Relaxed structures: P63/mmc Ru(0001) on Pnma YAlO3(001)

12 cells of Ru(0001) on 2 of YAlO3(001), with [11-20] along [100]; the film is strained by +4.9% and −1.7% in the plane and −0.5% along its normal. The learned potential PET-MAD placed the film on the substrate, for up to three pairs of terminations. DFT then relaxed up to 6 Å on each side of the interface, with the rest of the substrate held and the rest of the film rigid, and the same atoms of each slab alone.

The interface (Al28O84Ru72Y28), relaxed in r2SCAN+rVV10:
212
Lattice="5.3082 0 0 0 14.7174 0 0 0 43.2" pbc="T T F"
O 1.717 0.129 6.779
O 1.718 3.551 6.777
O 1.717 7.488 6.779
O 1.718 10.91 6.777
O 0.017 5.519 7.319
O 0.017 12.878 7.319
Y 2.765 1.843 7.615
Y 2.428 5.521 7.585
Y 2.765 9.202 7.615
Y 2.428 12.88 7.585
Al 0.158 3.725 7.741
Al 0.158 7.313 7.742
Al 0.158 11.084 7.741
Al 0.158 14.672 7.742
O 5.098 1.84 7.812
O 5.098 9.199 7.812
O 3.788 3.954 8.704
O 3.788 7.083 8.706
O 3.788 11.312 8.704
O 3.788 14.441 8.706
O 1.081 3.957 9.295
O 1.083 7.078 9.293
O 1.081 11.316 9.295
O 1.083 14.437 9.293
O 2.512 1.839 9.826
O 2.512 9.198 9.826
Y 5.016 5.519 10.172
Y 5.016 12.877 10.172
Al 2.664 0.001 10.259
Y 0.253 1.839 10.313
Al 2.664 3.677 10.259
Al 2.664 7.36 10.259
Y 0.253 9.198 10.313
Al 2.664 11.036 10.259
O 2.791 5.518 10.684
O 2.791 12.877 10.684
O 4.205 0.337 11.331
O 4.205 3.342 11.33
O 4.205 7.696 11.331
O 4.205 10.7 11.33
O 1.565 0.328 11.801
O 1.565 3.35 11.801
O 1.565 7.687 11.801
O 1.565 10.709 11.801
O 0.111 5.519 12.416
O 0.111 12.878 12.416
Al 0 0 12.845
Y 2.93 1.84 12.784
Al 0 3.679 12.845
Al 0 7.359 12.845
Y 2.93 9.198 12.784
Al 0 11.038 12.845
Y 2.378 5.519 12.906
Y 2.378 12.878 12.906
O 5.197 1.84 13.275
O 5.197 9.198 13.275
O 3.752 4.001 13.912
O 3.752 7.037 13.912
O 3.752 11.36 13.912
O 3.752 14.395 13.912
O 1.098 4.001 14.363
O 1.098 7.037 14.363
O 1.098 11.36 14.363
O 1.098 14.395 14.363
O 2.543 1.84 15
O 2.543 9.198 15
Al 2.654 0 15.429
Al 2.654 3.679 15.429
Y 5.032 5.519 15.368
Al 2.654 7.359 15.429
Al 2.654 11.038 15.429
Y 5.032 12.878 15.368
Y 0.276 1.84 15.49
Y 0.276 9.198 15.49
O 2.765 5.519 15.859
O 2.765 12.878 15.859
O 4.21 0.322 16.496
O 4.21 3.357 16.496
O 4.21 7.681 16.496
O 4.21 10.716 16.496
O 1.556 0.322 16.947
O 1.556 3.357 16.947
O 1.556 7.681 16.947
O 1.556 10.716 16.947
O 0.111 5.519 17.584
O 0.111 12.878 17.584
Al 0 0 18.013
Y 2.93 1.84 17.953
Al 0 3.679 18.013
Al 0 7.359 18.013
Y 2.93 9.198 17.953
Al 0 11.038 18.013
Y 2.378 5.519 18.074
Y 2.378 12.878 18.074
O 5.197 1.84 18.443
O 5.197 9.198 18.443
O 3.744 3.988 19.079
O 3.739 7.036 19.055
O 3.738 11.36 19.053
O 3.744 14.409 19.078
O 1.1 7.035 19.537
O 1.1 11.361 19.535
O 1.086 3.989 19.553
O 1.086 14.409 19.552
O 2.509 1.84 20.183
O 2.52 9.198 20.169
Y 5.024 5.537 20.526
Y 5.022 12.86 20.522
Al 2.644 0.004 20.61
Y 0.264 1.839 20.641
Al 2.644 3.674 20.61
Al 2.659 7.373 20.607
Al 2.658 11.025 20.607
Y 0.279 9.199 20.651
O 2.763 5.513 21.007
O 2.764 12.884 21.006
O 4.251 7.643 21.562
O 4.248 10.75 21.562
O 4.191 0.345 21.653
O 4.191 3.338 21.652
O 1.543 0.314 22.195
O 1.542 3.364 22.2
O 1.544 7.67 22.183
O 1.543 10.725 22.179
O 0.148 5.495 22.777
O 0.149 12.9 22.762
Al 5.23 0.013 23.132
Al 5.224 3.66 23.134
Al 5.229 7.372 23.122
Al 5.227 11.031 23.118
Y 2.394 5.539 23.225
Y 2.385 12.857 23.23
Y 2.859 1.836 23.252
Y 2.841 9.204 23.358
O 5.142 9.202 23.634
O 5.25 1.836 23.677
O 3.668 7.104 23.982
O 3.667 11.301 23.981
O 3.689 3.917 24.184
O 3.706 14.449 24.179
Ru 0.918 1.878 25.907
Ru 2.337 4.289 25.992
Ru 4.926 4.355 26.001
Ru 0.992 6.776 26.016
Ru 3.628 6.856 26.012
Ru 5.019 9.245 25.956
Ru 3.633 11.58 26.009
Ru 0.972 11.664 26.002
Ru 4.925 14.082 26.002
Ru 2.323 14.225 25.953
Ru 3.631 1.859 26.109
Ru 2.266 9.198 26.121
Ru 0.965 0.267 27.981
Ru 2.271 2.693 28.016
Ru 0.976 5.157 28.006
Ru 3.628 5.2 28.034
Ru 4.968 7.64 28.036
Ru 4.953 12.52 28.024
Ru 2.285 12.562 27.999
Ru 3.626 0.275 28.07
Ru 4.965 2.756 28.058
Ru 2.289 7.593 28.071
Ru 0.976 10.123 28.064
Ru 3.64 10.065 28.052
Ru 3.622 1.926 30.149
Ru 2.297 4.351 30.142
Ru 4.953 4.372 30.143
Ru 3.632 6.813 30.149
Ru 2.301 9.263 30.146
Ru 0.972 11.741 30.143
Ru 3.618 11.709 30.143
Ru 2.284 14.174 30.136
Ru 4.958 14.156 30.141
Ru 0.968 1.894 30.15
Ru 0.962 6.799 30.159
Ru 4.954 9.257 30.151
Ru 0.969 0.293 32.261
Ru 3.623 0.293 32.261
Ru 2.296 2.746 32.261
Ru 4.95 2.746 32.261
Ru 0.969 5.199 32.261
Ru 3.623 5.199 32.261
Ru 2.296 7.652 32.261
Ru 4.95 7.652 32.261
Ru 0.969 10.105 32.261
Ru 3.623 10.105 32.261
Ru 2.296 12.558 32.261
Ru 4.95 12.558 32.261
Ru 0.97 1.911 34.397
Ru 3.624 1.911 34.397
Ru 2.297 4.364 34.397
Ru 4.951 4.364 34.397
Ru 0.97 6.817 34.397
Ru 3.624 6.817 34.397
Ru 2.297 9.27 34.397
Ru 4.951 9.27 34.397
Ru 0.97 11.722 34.397
Ru 3.624 11.722 34.397
Ru 2.297 14.175 34.397
Ru 4.951 14.175 34.397
Ru 0.971 0.32 36.436
Ru 3.625 0.32 36.436
Ru 2.298 2.773 36.436
Ru 4.952 2.773 36.436
Ru 0.971 5.226 36.436
Ru 3.625 5.226 36.436
Ru 2.298 7.679 36.436
Ru 4.952 7.679 36.436
Ru 0.971 10.132 36.436
Ru 3.625 10.132 36.436
Ru 2.298 12.585 36.436
Ru 4.952 12.585 36.436

The strained slab of P63/mmc Ru(0001) alone (Ru72), relaxed in r2SCAN+rVV10:
72
Lattice="5.3082 0 0 0 14.7174 0 0 0 24" pbc="T T F"
Ru 0.895 1.885 6.814
Ru 3.549 1.885 6.814
Ru 2.222 4.338 6.814
Ru 4.876 4.338 6.814
Ru 0.895 6.79 6.814
Ru 3.549 6.79 6.814
Ru 2.222 9.243 6.814
Ru 4.876 9.243 6.814
Ru 0.895 11.696 6.814
Ru 3.549 11.696 6.814
Ru 2.222 14.149 6.814
Ru 4.876 14.149 6.814
Ru 0.894 0.279 8.821
Ru 3.549 0.279 8.821
Ru 2.222 2.732 8.821
Ru 4.876 2.732 8.821
Ru 0.894 5.185 8.821
Ru 3.549 5.185 8.821
Ru 2.222 7.638 8.821
Ru 4.876 7.638 8.821
Ru 0.894 10.091 8.821
Ru 3.549 10.091 8.821
Ru 2.222 12.544 8.821
Ru 4.876 12.544 8.821
Ru 0.894 1.904 10.939
Ru 3.549 1.904 10.939
Ru 2.221 4.357 10.939
Ru 4.876 4.357 10.939
Ru 0.894 6.809 10.939
Ru 3.549 6.809 10.939
Ru 2.221 9.262 10.939
Ru 4.876 9.262 10.939
Ru 0.894 11.715 10.939
Ru 3.549 11.715 10.939
Ru 2.221 14.168 10.939
Ru 4.876 14.168 10.939
Ru 0.894 0.288 13.05
Ru 3.549 0.288 13.05
Ru 2.222 2.741 13.05
Ru 4.876 2.741 13.05
Ru 0.894 5.194 13.05
Ru 3.549 5.194 13.05
Ru 2.222 7.647 13.05
Ru 4.876 7.647 13.05
Ru 0.894 10.1 13.05
Ru 3.549 10.1 13.05
Ru 2.222 12.553 13.05
Ru 4.876 12.553 13.05
Ru 0.896 1.906 15.186
Ru 3.55 1.906 15.186
Ru 2.223 4.359 15.186
Ru 4.877 4.359 15.186
Ru 0.896 6.812 15.186
Ru 3.55 6.812 15.186
Ru 2.223 9.264 15.186
Ru 4.877 9.264 15.186
Ru 0.896 11.717 15.186
Ru 3.55 11.717 15.186
Ru 2.223 14.17 15.186
Ru 4.877 14.17 15.186
Ru 0.896 0.315 17.225
Ru 3.55 0.315 17.225
Ru 2.224 2.768 17.225
Ru 4.878 2.768 17.225
Ru 0.896 5.221 17.225
Ru 3.55 5.221 17.225
Ru 2.224 7.674 17.225
Ru 4.878 7.674 17.225
Ru 0.896 10.127 17.225
Ru 3.55 10.127 17.225
Ru 2.224 12.58 17.225
Ru 4.878 12.58 17.225

The interface (Al28O84Ru72Y28), relaxed in r2SCAN+rVV10:
212
Lattice="5.3082 0 0 0 14.7174 0 0 0 43.2" pbc="T T F"
O 3.392 0.106 6.649
O 3.392 7.465 6.649
O 1.704 3.605 6.737
O 1.704 10.964 6.737
O 0.145 5.619 7.249
O 0.145 12.978 7.249
Y 2.761 1.975 7.635
Y 2.457 5.644 7.577
Y 2.761 9.334 7.635
Y 2.457 13.003 7.577
Al 0.192 3.791 7.72
Al 4.95 7.308 7.677
Al 0.192 11.149 7.72
Al 4.95 14.667 7.677
O 5.194 1.831 7.843
O 5.194 9.19 7.843
O 3.8 3.99 8.606
O 3.8 11.349 8.606
O 3.868 6.945 9.032
O 3.868 14.304 9.032
O 1.193 7.127 9.063
O 1.193 14.486 9.063
O 1.087 3.94 9.303
O 1.087 11.298 9.303
O 2.57 1.857 9.863
O 2.57 9.215 9.863
Y 5.096 5.529 10.238
Y 5.096 12.888 10.238
Y 0.251 1.824 10.291
Al 2.662 3.687 10.304
Al 2.661 7.352 10.31
Y 0.251 9.183 10.291
Al 2.662 11.046 10.304
Al 2.661 14.711 10.31
O 2.75 5.495 10.752
O 2.75 12.854 10.752
O 4.232 3.365 11.331
O 4.232 10.724 11.331
O 4.185 0.361 11.43
O 4.185 7.72 11.43
O 1.52 0.319 11.775
O 1.568 3.343 11.839
O 1.52 7.678 11.775
O 1.568 10.701 11.839
O 0.111 5.519 12.456
O 0.111 12.878 12.456
Y 2.93 1.84 12.825
Y 2.93 9.198 12.825
Al 0 0 12.886
Al 0 3.679 12.886
Y 2.378 5.519 12.947
Al 0 7.359 12.886
Al 0 11.038 12.886
Y 2.378 12.878 12.947
O 5.197 1.84 13.315
O 5.197 9.198 13.315
O 3.752 4.001 13.952
O 3.752 7.037 13.952
O 3.752 11.36 13.952
O 3.752 14.395 13.952
O 1.098 4.001 14.404
O 1.098 7.037 14.404
O 1.098 11.36 14.404
O 1.098 14.395 14.404
O 2.543 1.84 15.04
O 2.543 9.198 15.04
Y 5.032 5.519 15.409
Y 5.032 12.878 15.409
Al 2.654 0 15.47
Y 0.276 1.84 15.531
Al 2.654 3.679 15.47
Al 2.654 7.359 15.47
Y 0.276 9.198 15.531
Al 2.654 11.038 15.47
O 2.765 5.519 15.899
O 2.765 12.878 15.899
O 4.21 0.322 16.536
O 4.21 3.357 16.536
O 4.21 7.681 16.536
O 4.21 10.716 16.536
O 1.556 0.322 16.988
O 1.556 3.357 16.988
O 1.556 7.681 16.988
O 1.556 10.716 16.988
O 0.111 5.519 17.625
O 0.111 12.878 17.625
Y 2.93 1.84 17.993
Y 2.93 9.198 17.993
Al 0 0 18.054
Al 0 3.679 18.054
Y 2.378 5.519 18.115
Al 0 7.359 18.054
Al 0 11.038 18.054
Y 2.378 12.878 18.115
O 5.197 1.84 18.483
O 5.197 9.198 18.483
O 3.75 4.016 19.114
O 3.746 11.358 19.11
O 3.78 7.052 19.179
O 3.792 14.417 19.185
O 1.109 7.014 19.54
O 1.123 14.361 19.503
O 1.088 3.991 19.604
O 1.077 11.339 19.601
O 2.567 1.864 20.195
O 2.553 9.209 20.197
Al 2.619 0.021 20.639
Y 5.047 5.52 20.616
Al 2.649 11.02 20.64
Y 5.051 12.88 20.61
Y 0.201 1.841 20.679
Al 2.663 3.674 20.656
Al 2.623 7.371 20.653
Y 0.207 9.207 20.687
O 2.743 12.868 21.031
O 2.75 5.522 21.076
O 4.268 3.413 21.657
O 4.205 10.729 21.681
O 1.378 0.409 21.907
O 4.08 7.625 21.933
O 4.043 0.293 21.962
O 1.427 7.802 21.993
O 1.596 3.397 22.277
O 1.499 10.711 22.257
O 0.176 5.554 22.903
O 0.088 12.884 22.876
Al 0.175 0.039 23.233
Al 5.279 3.639 23.21
Al 0.178 7.407 23.23
Y 2.485 12.807 23.243
Y 2.518 5.445 23.315
Y 2.817 9.174 23.329
Al 5.204 11.015 23.262
Y 2.795 1.774 23.371
O 5.296 1.823 23.73
O 5.074 9.13 23.795
O 3.758 3.869 24.138
O 3.588 11.197 24.096
O 1.75 14.584 24.188
O 1.722 7.3 24.405
Ru 0.396 1.759 26.09
Ru 1.717 4.106 26.13
Ru 4.366 4.21 26.119
Ru 0.485 6.61 26.129
Ru 3.072 6.72 26.116
Ru 4.53 9.122 26.086
Ru 3.183 11.494 26.103
Ru 0.509 11.604 26.138
Ru 4.431 14.008 26.135
Ru 1.798 9.111 26.207
Ru 1.758 14.111 26.161
Ru 3.057 1.794 26.259
Ru 4.426 5.83 28.126
Ru 1.791 10.724 28.147
Ru 1.752 0.926 28.187
Ru 4.422 0.858 28.196
Ru 0.431 3.368 28.152
Ru 3.084 3.387 28.212
Ru 1.781 5.772 28.164
Ru 0.459 8.218 28.179
Ru 3.139 8.282 28.162
Ru 4.47 10.711 28.154
Ru 3.113 13.147 28.152
Ru 0.439 13.169 28.18
Ru 0.436 1.738 30.285
Ru 3.098 1.722 30.28
Ru 1.76 4.172 30.282
Ru 4.43 4.198 30.293
Ru 0.45 6.612 30.276
Ru 3.106 6.638 30.277
Ru 1.785 9.079 30.273
Ru 4.441 9.088 30.275
Ru 0.456 11.544 30.276
Ru 3.115 11.53 30.271
Ru 1.778 13.987 30.276
Ru 4.424 13.969 30.283
Ru 1.775 0.885 32.394
Ru 4.429 0.885 32.394
Ru 0.448 3.338 32.394
Ru 3.102 3.338 32.394
Ru 1.775 5.791 32.394
Ru 4.429 5.791 32.394
Ru 0.448 8.244 32.394
Ru 3.102 8.244 32.394
Ru 1.775 10.697 32.394
Ru 4.429 10.697 32.394
Ru 0.448 13.149 32.394
Ru 3.102 13.149 32.394
Ru 0.449 1.72 34.53
Ru 3.104 1.72 34.53
Ru 1.776 4.173 34.53
Ru 4.431 4.173 34.53
Ru 0.449 6.626 34.53
Ru 3.104 6.626 34.53
Ru 1.776 9.079 34.53
Ru 4.431 9.079 34.53
Ru 0.449 11.532 34.53
Ru 3.104 11.532 34.53
Ru 1.776 13.985 34.53
Ru 4.431 13.985 34.53
Ru 1.777 0.858 36.569
Ru 4.431 0.858 36.569
Ru 0.45 3.311 36.569
Ru 3.104 3.311 36.569
Ru 1.777 5.764 36.569
Ru 4.431 5.764 36.569
Ru 0.45 8.217 36.569
Ru 3.104 8.217 36.569
Ru 1.777 10.67 36.569
Ru 4.431 10.67 36.569
Ru 0.45 13.123 36.569
Ru 3.104 13.123 36.569
